Relaxed structures from a DFT study of these cases:
- tetrakis(dimethylamido)hafnium adsorbed on a full inhibitor layer of HCOOH (bound by HCOOH → CHO2* + ½ H2; 7.6 per nm²) on bare Ru(0001)
- the reaction Hf(NMe2)4 → C8H23HfN4* + H* (by C-H scission; Hf(NMe2)4 = tetrakis(dimethylamido)hafnium) at a full inhibitor layer of HCOOH (bound by HCOOH → CHO2* + ½ H2; 7.6 per nm²) on bare Ru(0001)
- the reaction [CHO2]* + Hf(NMe2)4 → NMe2* + [CHO2]Hf(NMe2)3* (Hf(NMe2)4 = tetrakis(dimethylamido)hafnium) at a full inhibitor layer of HCOOH (bound by HCOOH → CHO2* + ½ H2; 7.6 per nm²) on bare Ru(0001)
- the reaction Hf(NMe2)4 → Hf(NMe2)3* + NMe2* (Hf(NMe2)4 = tetrakis(dimethylamido)hafnium) at a full inhibitor layer of HCOOH (bound by HCOOH → CHO2* + ½ H2; 7.6 per nm²) on bare Ru(0001)
- tetrakis(dimethylamido)hafnium adsorbed on a full inhibitor layer of HCOOH (bound by HCOOH → CHO2* + ½ H2; 7.6 per nm²), less one molecule per cell, on bare Ru(0001)
- the reaction Hf(NMe2)4 → C8H23HfN4* + H* (by C-H scission; Hf(NMe2)4 = tetrakis(dimethylamido)hafnium) at a full inhibitor layer of HCOOH (bound by HCOOH → CHO2* + ½ H2; 7.6 per nm²), less one molecule per cell, on bare Ru(0001)
- the reaction Hf(NMe2)4 → Hf(NMe2)3* + NMe2* (Hf(NMe2)4 = tetrakis(dimethylamido)hafnium) at a full inhibitor layer of HCOOH (bound by HCOOH → CHO2* + ½ H2; 7.6 per nm²), less one molecule per cell, on bare Ru(0001)
- the reaction [CHO2]* + Hf(NMe2)4 → NMe2* + [CHO2]Hf(NMe2)3* (Hf(NMe2)4 = tetrakis(dimethylamido)hafnium) at a full inhibitor layer of HCOOH (bound by HCOOH → CHO2* + ½ H2; 7.6 per nm²), less one molecule per cell, on bare Ru(0001)

They can include metastable forms and reference structures, such as a clean host or a free molecule. Learned potentials proposed many of the starting structures, and made any amorphous part.

A slab (C20H36HfN4O24Ru100), relaxed in r2SCAN+rVV10 with the first 50 atoms held:
185
Lattice="13.485 0 0 -6.7425 11.6784 0 0 0 30" pbc="T T F"
Ru 0 1.557 6
Ru 2.697 1.557 6
Ru 5.394 1.557 6
Ru 8.091 1.557 6
Ru 10.788 1.557 6
Ru -1.349 3.893 6
Ru 1.348 3.893 6
Ru 4.045 3.893 6
Ru 6.742 3.893 6
Ru 9.439 3.893 6
Ru -2.697 6.229 6
Ru 0 6.229 6
Ru 2.697 6.229 6
Ru 5.394 6.229 6
Ru 8.091 6.229 6
Ru -4.046 8.564 6
Ru -1.349 8.564 6
Ru 1.348 8.564 6
Ru 4.045 8.564 6
Ru 6.742 8.564 6
Ru -5.394 10.9 6
Ru -2.697 10.9 6
Ru 0 10.9 6
Ru 2.697 10.9 6
Ru 5.394 10.9 6
Ru 1.348 0.779 8.126
Ru 4.045 0.779 8.126
Ru 6.742 0.779 8.126
Ru 9.439 0.779 8.126
Ru 12.136 0.779 8.126
Ru 0 3.114 8.126
Ru 2.697 3.114 8.126
Ru 5.394 3.114 8.126
Ru 8.091 3.114 8.126
Ru 10.788 3.114 8.126
Ru -1.349 5.45 8.126
Ru 1.348 5.45 8.126
Ru 4.045 5.45 8.126
Ru 6.742 5.45 8.126
Ru 9.439 5.45 8.126
Ru -2.697 7.786 8.126
Ru 0 7.786 8.126
Ru 2.697 7.786 8.126
Ru 5.394 7.786 8.126
Ru 8.091 7.786 8.126
Ru -4.046 10.121 8.126
Ru -1.349 10.121 8.126
Ru 1.348 10.121 8.126
Ru 4.045 10.121 8.126
Ru 6.742 10.121 8.126
Ru 4.048 3.886 10.249
Ru 5.4 6.224 10.243
Ru 1.347 8.567 10.239
Ru 4.043 8.569 10.248
Ru 0.008 1.56 10.256
Ru 2.699 1.556 10.254
Ru 5.39 1.554 10.256
Ru 8.093 1.56 10.255
Ru 10.794 1.564 10.255
Ru -1.346 3.892 10.254
Ru 1.348 3.899 10.264
Ru 6.739 3.888 10.255
Ru 9.44 3.891 10.257
Ru -2.692 6.224 10.252
Ru 0.004 6.229 10.257
Ru 2.702 6.224 10.251
Ru 8.092 6.227 10.253
Ru -4.053 8.561 10.251
Ru -1.345 8.563 10.254
Ru 6.735 8.561 10.251
Ru -5.394 10.897 10.256
Ru -2.701 10.898 10.264
Ru -0.001 10.891 10.259
Ru 2.693 10.91 10.251
Ru 5.391 10.903 10.255
Ru 2.686 7.791 12.245
Ru 1.349 0.737 12.298
Ru 6.78 0.748 12.294
Ru 4.051 0.761 12.298
Ru 9.48 0.802 12.294
Ru 12.125 0.799 12.291
Ru 0.023 3.117 12.302
Ru 2.683 3.094 12.297
Ru 5.407 3.099 12.3
Ru 8.065 3.114 12.298
Ru 10.79 3.154 12.299
Ru 4.052 5.444 12.277
Ru 9.46 5.437 12.291
Ru -1.305 5.477 12.298
Ru 1.399 5.48 12.302
Ru 6.743 5.465 12.285
Ru -2.723 7.791 12.282
Ru 0.003 7.791 12.292
Ru 5.346 7.8 12.284
Ru 8.053 7.76 12.289
Ru -4.053 10.075 12.294
Ru -1.364 10.132 12.306
Ru 1.352 10.122 12.289
Ru 4.035 10.104 12.287
Ru 6.742 10.13 12.287
O 2.477 3.007 14.348
O 3.96 5.468 14.341
O 6.759 5.635 14.35
O -2.879 7.878 14.349
O 1.258 0.49 14.367
O 4.131 0.611 14.358
O 7.031 0.562 14.366
O 9.712 0.84 14.361
O 11.956 0.856 14.362
O 0.226 3.119 14.358
O 5.603 3.068 14.354
O 7.855 3.117 14.362
O 10.733 3.386 14.363
O 9.564 5.303 14.359
O -1.124 5.694 14.361
O 1.723 5.688 14.393
O 7.87 7.582 14.359
O -0.095 7.7 14.354
O 5.106 7.937 14.366
O -4.058 9.787 14.368
O 4.035 9.909 14.367
O 1.32 10.24 14.351
O -1.497 10.328 14.39
O 6.8 10.267 14.355
C 10.834 0.854 14.923
C 1.35 3.028 14.912
C 6.726 3.078 14.914
C 10.152 4.348 14.921
C 2.861 5.574 14.926
C 7.3 6.613 14.915
C -0.636 6.713 14.912
C -3.508 8.799 14.917
C 4.592 8.935 14.927
C -6.085 11.215 14.918
C -2.054 11.326 14.926
C 0.858 11.258 14.913
H 10.835 0.867 16.021
H 1.352 3.006 16.01
H 6.719 3.052 16.012
H 10.16 4.354 16.018
H 2.893 5.564 16.023
H 7.271 6.622 16.013
H -0.684 6.74 16.008
H -3.566 8.751 16.012
H 4.609 8.943 16.026
H -6.084 11.208 16.016
H -2.052 11.35 16.026
H 0.932 11.288 16.009
H 4.035 2.483 16.194
H -1.027 3.796 16.487
H 4.947 4.746 16.629
H -0.117 1.511 16.891
C 3.847 2.405 17.27
H 1.23 6.117 17.275
H 2.989 1.733 17.399
C -0.926 3.943 17.572
H 4.717 1.915 17.74
C 4.71 4.6 17.693
H -0.823 5.015 17.763
N 3.589 3.7 17.881
H 2.142 7.5 17.89
C 0.008 1.785 17.95
H -1.869 3.618 18.044
N 0.203 3.211 18.113
H 4.496 5.577 18.136
H 5.619 4.208 18.18
C 1.363 6.767 18.151
H 0.42 7.322 18.279
H 0.859 1.222 18.35
H 12.593 1.44 18.484
Hf 1.895 4.003 18.967
N 1.703 5.991 19.325
H 2.666 7.553 20.373
H 4.283 2.674 20.534
C 1.864 6.81 20.502
N 2.223 3.008 20.708
H 0.945 7.367 20.739
C 3.459 2.455 21.216
H 0.171 3.108 21.159
H 3.396 1.362 21.334
H 2.115 6.189 21.363
C 1.1 2.705 21.573
H 0.963 1.62 21.699
H 3.713 2.87 22.203
H 1.231 3.136 22.577

A slab (C20H36HfN4O24Ru100), relaxed in r2SCAN+rVV10 with the first 50 atoms held:
185
Lattice="13.485 0 0 -6.7425 11.6784 0 0 0 30" pbc="T T F"
Ru 0 1.557 6
Ru 2.697 1.557 6
Ru 5.394 1.557 6
Ru 8.091 1.557 6
Ru 10.788 1.557 6
Ru -1.349 3.893 6
Ru 1.348 3.893 6
Ru 4.045 3.893 6
Ru 6.742 3.893 6
Ru 9.439 3.893 6
Ru -2.697 6.229 6
Ru 0 6.229 6
Ru 2.697 6.229 6
Ru 5.394 6.229 6
Ru 8.091 6.229 6
Ru -4.046 8.564 6
Ru -1.349 8.564 6
Ru 1.348 8.564 6
Ru 4.045 8.564 6
Ru 6.742 8.564 6
Ru -5.394 10.9 6
Ru -2.697 10.9 6
Ru 0 10.9 6
Ru 2.697 10.9 6
Ru 5.394 10.9 6
Ru 1.348 0.779 8.126
Ru 4.045 0.779 8.126
Ru 6.742 0.779 8.126
Ru 9.439 0.779 8.126
Ru 12.136 0.779 8.126
Ru 0 3.114 8.126
Ru 2.697 3.114 8.126
Ru 5.394 3.114 8.126
Ru 8.091 3.114 8.126
Ru 10.788 3.114 8.126
Ru -1.349 5.45 8.126
Ru 1.348 5.45 8.126
Ru 4.045 5.45 8.126
Ru 6.742 5.45 8.126
Ru 9.439 5.45 8.126
Ru -2.697 7.786 8.126
Ru 0 7.786 8.126
Ru 2.697 7.786 8.126
Ru 5.394 7.786 8.126
Ru 8.091 7.786 8.126
Ru -4.046 10.121 8.126
Ru -1.349 10.121 8.126
Ru 1.348 10.121 8.126
Ru 4.045 10.121 8.126
Ru 6.742 10.121 8.126
Ru 4.048 3.887 10.249
Ru 2.702 6.224 10.25
Ru 5.4 6.223 10.242
Ru 1.348 8.568 10.239
Ru 4.043 8.569 10.25
Ru 0.008 1.559 10.254
Ru 2.701 1.556 10.255
Ru 5.389 1.555 10.257
Ru 8.093 1.561 10.255
Ru 10.794 1.564 10.254
Ru -1.347 3.891 10.252
Ru 1.349 3.898 10.262
Ru 6.741 3.888 10.256
Ru 9.44 3.891 10.257
Ru -2.694 6.224 10.251
Ru 0.003 6.23 10.253
Ru 8.092 6.226 10.253
Ru -4.051 8.563 10.251
Ru -1.345 8.565 10.253
Ru 6.736 8.562 10.251
Ru -5.394 10.897 10.257
Ru -2.701 10.898 10.266
Ru -0.002 10.89 10.26
Ru 2.692 10.909 10.25
Ru 5.392 10.903 10.256
Ru 2.686 7.791 12.246
Ru 1.35 0.737 12.296
Ru 6.782 0.75 12.293
Ru 4.051 0.761 12.3
Ru 9.479 0.802 12.292
Ru 12.126 0.799 12.289
Ru 0.023 3.116 12.298
Ru 2.683 3.093 12.299
Ru 5.406 3.099 12.299
Ru 8.067 3.115 12.298
Ru 10.791 3.153 12.296
Ru 4.053 5.445 12.276
Ru 9.462 5.439 12.292
Ru -1.306 5.476 12.295
Ru 1.397 5.477 12.291
Ru 6.744 5.466 12.284
Ru -2.722 7.791 12.281
Ru 0.002 7.792 12.286
Ru 5.346 7.799 12.285
Ru 8.054 7.762 12.288
Ru -4.053 10.076 12.296
Ru -1.363 10.131 12.306
Ru 1.353 10.122 12.288
Ru 4.034 10.104 12.287
Ru 6.742 10.129 12.288
O 3.951 5.466 14.342
O -0.082 7.694 14.344
O -2.869 7.88 14.348
O 1.258 0.496 14.363
O 4.134 0.615 14.362
O 7.037 0.562 14.367
O 9.713 0.837 14.361
O 11.955 0.856 14.359
O 2.47 3 14.357
O 0.219 3.113 14.353
O 5.605 3.072 14.354
O 7.857 3.122 14.363
O 10.737 3.383 14.36
O 9.573 5.303 14.361
O 6.763 5.64 14.352
O -1.112 5.69 14.357
O 1.714 5.678 14.363
O 7.877 7.585 14.357
O 5.111 7.939 14.37
O -4.055 9.786 14.37
O 4.04 9.911 14.369
O 1.32 10.238 14.352
O -1.494 10.332 14.391
O 6.8 10.274 14.36
C 10.834 0.848 14.921
C 1.338 3.014 14.912
C 6.728 3.092 14.914
C 10.161 4.346 14.92
C 2.841 5.548 14.913
C 7.31 6.615 14.915
C -0.588 6.69 14.908
C -3.496 8.802 14.916
C 4.61 8.945 14.929
C -6.097 11.232 14.919
C -2.049 11.331 14.928
C 0.862 11.258 14.914
H 10.836 0.851 16.02
H 1.33 2.976 16.011
H 6.721 3.084 16.013
H 10.17 4.35 16.018
H 2.847 5.487 16.011
H 7.29 6.624 16.014
H -0.551 6.683 16.005
H -3.545 8.757 16.014
H 4.654 8.969 16.028
H -6.116 11.243 16.018
H 0.936 11.287 16.011
H -2.045 11.354 16.029
H 4.217 3.391 16.331
H 1.222 8.288 16.417
H -1.008 3.268 16.547
H 2.753 7.542 16.879
H 4.921 5.749 17.008
H -1.095 4.922 17.144
C 1.813 7.936 17.274
H 3.126 2.527 17.416
C 3.931 3.266 17.383
C -0.975 3.883 17.457
H 0.502 1.64 17.823
H 4.792 2.845 17.926
H -0.802 7.81 17.879
H 2.056 8.814 17.895
N 3.502 4.513 17.99
C 4.57 5.495 18.022
N 1.119 6.923 18.043
H -1.841 3.61 18.084
N 0.268 3.716 18.183
H 4.234 6.424 18.502
H 5.437 5.128 18.594
C -0.091 7.452 18.642
C 0.436 2.358 18.658
Hf 1.691 5.072 18.704
H -0.609 6.681 19.227
H -0.404 2.044 19.296
H 1.352 2.262 19.252
H 0.115 8.295 19.319
N 1.793 5.014 20.749
H 3.883 4.935 20.899
H -0.297 5.016 20.973
C 3 4.965 21.543
C 0.612 5.027 21.584
H 0.572 4.144 22.241
H 3.026 4.069 22.184
H 3.093 5.839 22.207
H 0.571 5.917 22.232

A slab (C20H36HfN4O24Ru100), relaxed in r2SCAN+rVV10 with the first 50 atoms held:
185
Lattice="13.485 0 0 -6.7425 11.6784 0 0 0 30" pbc="T T F"
Ru 0 1.557 6
Ru 2.697 1.557 6
Ru 5.394 1.557 6
Ru 8.091 1.557 6
Ru 10.788 1.557 6
Ru -1.349 3.893 6
Ru 1.348 3.893 6
Ru 4.045 3.893 6
Ru 6.742 3.893 6
Ru 9.439 3.893 6
Ru -2.697 6.229 6
Ru 0 6.229 6
Ru 2.697 6.229 6
Ru 5.394 6.229 6
Ru 8.091 6.229 6
Ru -4.046 8.564 6
Ru -1.349 8.564 6
Ru 1.348 8.564 6
Ru 4.045 8.564 6
Ru 6.742 8.564 6
Ru -5.394 10.9 6
Ru -2.697 10.9 6
Ru 0 10.9 6
Ru 2.697 10.9 6
Ru 5.394 10.9 6
Ru 1.348 0.779 8.126
Ru 4.045 0.779 8.126
Ru 6.742 0.779 8.126
Ru 9.439 0.779 8.126
Ru 12.136 0.779 8.126
Ru 0 3.114 8.126
Ru 2.697 3.114 8.126
Ru 5.394 3.114 8.126
Ru 8.091 3.114 8.126
Ru 10.788 3.114 8.126
Ru -1.349 5.45 8.126
Ru 1.348 5.45 8.126
Ru 4.045 5.45 8.126
Ru 6.742 5.45 8.126
Ru 9.439 5.45 8.126
Ru -2.697 7.786 8.126
Ru 0 7.786 8.126
Ru 2.697 7.786 8.126
Ru 5.394 7.786 8.126
Ru 8.091 7.786 8.126
Ru -4.046 10.121 8.126
Ru -1.349 10.121 8.126
Ru 1.348 10.121 8.126
Ru 4.045 10.121 8.126
Ru 6.742 10.121 8.126
Ru -1.347 3.889 10.249
Ru -2.703 6.229 10.228
Ru 2.71 6.234 10.235
Ru 0.009 1.56 10.259
Ru 2.701 1.556 10.255
Ru 5.389 1.558 10.258
Ru 8.096 1.564 10.254
Ru 10.796 1.563 10.256
Ru 1.354 3.891 10.258
Ru 4.047 3.886 10.251
Ru 6.741 3.888 10.259
Ru 9.442 3.89 10.258
Ru 0.001 6.228 10.252
Ru 5.392 6.224 10.252
Ru 8.09 6.224 10.254
Ru -4.049 8.559 10.252
Ru -1.351 8.56 10.251
Ru 1.347 8.564 10.255
Ru 4.038 8.565 10.253
Ru 6.736 8.559 10.252
Ru -5.391 10.892 10.257
Ru -2.7 10.897 10.263
Ru -0.001 10.896 10.255
Ru 2.696 10.906 10.252
Ru 5.395 10.901 10.256
Ru 1.358 0.73 12.295
Ru 4.054 0.759 12.3
Ru 6.779 0.765 12.287
Ru 9.486 0.805 12.292
Ru 12.129 0.792 12.293
Ru 0.027 3.11 12.316
Ru 2.687 3.097 12.294
Ru 5.404 3.109 12.306
Ru 8.072 3.121 12.302
Ru 10.802 3.153 12.3
Ru 4.032 5.446 12.28
Ru 9.472 5.439 12.289
Ru -1.3 5.454 12.267
Ru 1.324 5.461 12.27
Ru 6.738 5.465 12.288
Ru -2.696 7.769 12.288
Ru -0.004 7.792 12.301
Ru 2.647 7.781 12.295
Ru 5.35 7.798 12.292
Ru 8.064 7.757 12.288
Ru -4.037 10.063 12.301
Ru -1.354 10.132 12.296
Ru 1.353 10.148 12.287
Ru 4.046 10.104 12.292
Ru 6.753 10.124 12.288
H -0.021 5.339 13.495
O 3.595 5.436 14.292
O 1.302 0.472 14.367
O 4.145 0.596 14.367
O 7.014 0.638 14.365
O 11.971 0.843 14.364
O 9.727 0.87 14.365
O 0.267 3.039 14.42
O 2.522 2.994 14.358
O 5.599 3.116 14.38
O 7.857 3.15 14.376
O 10.798 3.417 14.392
O 9.608 5.323 14.375
O 6.762 5.661 14.37
O 7.924 7.579 14.36
O -2.779 7.844 14.355
O 0.119 7.838 14.399
O 2.368 7.775 14.376
O 5.166 7.945 14.373
O -3.995 9.74 14.378
O 4.113 9.931 14.367
O -1.45 10.33 14.376
O 1.349 10.348 14.357
O 6.841 10.252 14.361
C 10.85 0.85 14.924
C 1.407 2.913 14.932
C 6.73 3.118 14.93
C 10.172 4.356 14.938
C 7.346 6.625 14.923
C 1.25 7.865 14.94
C -3.417 8.761 14.919
C 4.64 8.942 14.927
C -6.048 11.203 14.921
C -2.027 11.31 14.921
C 0.869 11.359 14.917
C 3.886 5.433 15.481
H 4.932 5.399 15.808
H 0.708 5.628 15.823
H 10.85 0.844 16.023
H 1.44 2.745 16.016
H 6.729 3.099 16.03
H 10.127 4.341 16.039
H 7.348 6.63 16.023
H 1.269 7.947 16.038
H -3.46 8.719 16.017
H 4.638 8.942 16.027
H -6.056 11.205 16.02
H -2.028 11.313 16.021
H 0.955 11.401 16.012
H -0.999 4.997 16.236
O 2.964 5.461 16.385
H 3.9 2.536 16.497
C 0.054 5.094 16.502
H 2.936 1.121 16.871
C 3.602 1.873 17.318
N 0.545 4.578 17.554
H 4.507 1.352 17.669
H 5.908 6.702 17.817
H -1.386 3.876 18.094
H 6.806 4.365 18.077
Hf 2.881 4.6 18.259
N 2.962 2.595 18.406
H -0.029 2.75 18.358
C -0.341 3.796 18.407
H 4.322 7.055 18.515
N 4.863 5.022 18.6
C 5.213 6.426 18.628
H 5.739 3.132 18.779
C 6.015 4.187 18.825
H 0.56 6.652 19.106
H 1.854 0.964 19.166
H -0.228 4.124 19.441
C 2.576 1.728 19.495
H 5.693 6.71 19.577
H 6.471 4.376 19.811
H 3.442 1.192 19.911
N 2.101 5.486 19.933
C 1.062 6.482 20.061
H 2.114 2.303 20.3
H 1.465 7.447 20.403
H 0.296 6.184 20.795
H 3.586 4.547 21.092
C 2.791 5.29 21.194
H 3.254 6.221 21.559
H 2.102 4.94 21.978

A slab (C20H36HfN4O24Ru100), relaxed in r2SCAN+rVV10 with the first 50 atoms held:
185
Lattice="13.485 0 0 -6.7425 11.6784 0 0 0 30" pbc="T T F"
Ru 0 1.557 6
Ru 2.697 1.557 6
Ru 5.394 1.557 6
Ru 8.091 1.557 6
Ru 10.788 1.557 6
Ru -1.349 3.893 6
Ru 1.348 3.893 6
Ru 4.045 3.893 6
Ru 6.742 3.893 6
Ru 9.439 3.893 6
Ru -2.697 6.229 6
Ru 0 6.229 6
Ru 2.697 6.229 6
Ru 5.394 6.229 6
Ru 8.091 6.229 6
Ru -4.046 8.564 6
Ru -1.349 8.564 6
Ru 1.348 8.564 6
Ru 4.045 8.564 6
Ru 6.742 8.564 6
Ru -5.394 10.9 6
Ru -2.697 10.9 6
Ru 0 10.9 6
Ru 2.697 10.9 6
Ru 5.394 10.9 6
Ru 1.348 0.779 8.126
Ru 4.045 0.779 8.126
Ru 6.742 0.779 8.126
Ru 9.439 0.779 8.126
Ru 12.136 0.779 8.126
Ru 0 3.114 8.126
Ru 2.697 3.114 8.126
Ru 5.394 3.114 8.126
Ru 8.091 3.114 8.126
Ru 10.788 3.114 8.126
Ru -1.349 5.45 8.126
Ru 1.348 5.45 8.126
Ru 4.045 5.45 8.126
Ru 6.742 5.45 8.126
Ru 9.439 5.45 8.126
Ru -2.697 7.786 8.126
Ru 0 7.786 8.126
Ru 2.697 7.786 8.126
Ru 5.394 7.786 8.126
Ru 8.091 7.786 8.126
Ru -4.046 10.121 8.126
Ru -1.349 10.121 8.126
Ru 1.348 10.121 8.126
Ru 4.045 10.121 8.126
Ru 6.742 10.121 8.126
Ru -1.347 3.89 10.248
Ru -2.704 6.23 10.228
Ru 2.711 6.233 10.237
Ru 0.008 1.559 10.258
Ru 2.7 1.557 10.256
Ru 5.39 1.559 10.258
Ru 8.096 1.564 10.254
Ru 10.797 1.563 10.255
Ru 1.355 3.891 10.258
Ru 4.047 3.886 10.254
Ru 6.741 3.888 10.261
Ru 9.441 3.89 10.258
Ru 0 6.228 10.251
Ru 5.391 6.222 10.254
Ru 8.091 6.224 10.254
Ru -4.048 8.559 10.251
Ru -1.351 8.561 10.251
Ru 1.347 8.565 10.255
Ru 4.038 8.564 10.254
Ru 6.735 8.558 10.252
Ru -5.391 10.892 10.257
Ru -2.7 10.898 10.263
Ru 0 10.897 10.255
Ru 2.696 10.906 10.252
Ru 5.395 10.901 10.256
Ru 1.357 0.729 12.295
Ru 4.053 0.761 12.299
Ru 6.779 0.766 12.286
Ru 9.486 0.806 12.291
Ru 12.129 0.791 12.292
Ru 0.025 3.109 12.312
Ru 2.685 3.096 12.299
Ru 5.405 3.11 12.308
Ru 8.073 3.121 12.304
Ru 10.802 3.153 12.299
Ru 4.027 5.443 12.288
Ru 9.473 5.439 12.291
Ru -1.3 5.454 12.266
Ru 1.323 5.461 12.27
Ru 6.742 5.466 12.29
Ru -2.696 7.771 12.288
Ru -0.004 7.793 12.301
Ru 2.646 7.781 12.297
Ru 5.349 7.796 12.293
Ru 8.066 7.759 12.285
Ru -4.036 10.064 12.3
Ru -1.354 10.134 12.296
Ru 1.353 10.15 12.286
Ru 4.046 10.102 12.293
Ru 6.753 10.122 12.287
H -0.023 5.35 13.494
O 3.548 5.43 14.308
O 1.297 0.467 14.367
O 4.146 0.601 14.364
O 7.015 0.643 14.363
O 11.971 0.839 14.363
O 9.728 0.872 14.365
O 0.249 3.031 14.407
O 2.505 2.988 14.37
O 5.605 3.118 14.381
O 7.862 3.151 14.38
O 10.807 3.416 14.388
O 9.626 5.327 14.378
O 6.795 5.667 14.37
O 7.933 7.597 14.355
O 2.362 7.783 14.38
O -2.776 7.851 14.356
O 0.113 7.856 14.397
O 5.163 7.936 14.375
O -3.99 9.749 14.377
O 4.115 9.926 14.369
O 6.839 10.246 14.359
O -1.446 10.337 14.375
O 1.352 10.355 14.356
C 10.851 0.85 14.923
C 1.383 2.901 14.931
C 6.736 3.122 14.933
C 10.196 4.362 14.939
C 7.361 6.643 14.923
C 1.243 7.892 14.94
C -3.411 8.771 14.919
C 4.637 8.935 14.929
C -6.054 11.198 14.92
C -2.021 11.32 14.919
C 0.872 11.366 14.916
C 4.01 5.382 15.445
H 5.086 5.308 15.612
H 1.045 5.591 15.688
H 10.851 0.847 16.022
H 1.399 2.726 16.015
H 6.73 3.11 16.034
H 10.173 4.355 16.04
H 7.349 6.661 16.022
H 1.26 7.997 16.035
H -3.451 8.732 16.017
H 4.631 8.932 16.028
H -6.064 11.2 16.019
H -2.013 11.329 16.019
H 0.958 11.409 16.011
H -0.763 5.313 16.069
C 0.283 5.239 16.375
O 3.23 5.43 16.472
H 3.767 2.161 16.575
H 2.578 0.902 16.852
C 3.291 1.565 17.363
N 0.647 4.733 17.482
H 6.697 5.247 17.726
H 4.068 0.931 17.82
H 5.289 6.305 17.93
H -1.39 4.447 18.009
Hf 2.959 4.392 18.22
C -0.385 4.182 18.349
N 2.65 2.399 18.364
H -0.283 3.094 18.354
C 5.84 5.476 18.383
H 6.598 2.936 18.528
N 4.991 4.319 18.572
H 1.227 0.974 19.008
H 1.028 6.761 19.067
C 5.748 3.239 19.163
H 5.117 2.365 19.322
H 6.26 5.837 19.336
C 2.023 1.622 19.407
H -0.227 4.531 19.369
H 2.747 0.962 19.909
N 2.337 5.351 19.912
C 1.493 6.519 20.025
H 6.176 3.529 20.138
H 1.58 2.275 20.163
H 2.063 7.403 20.351
H 0.688 6.373 20.763
H 3.61 4.155 21.086
C 2.974 5.039 21.178
H 3.605 5.866 21.537
H 2.227 4.834 21.96
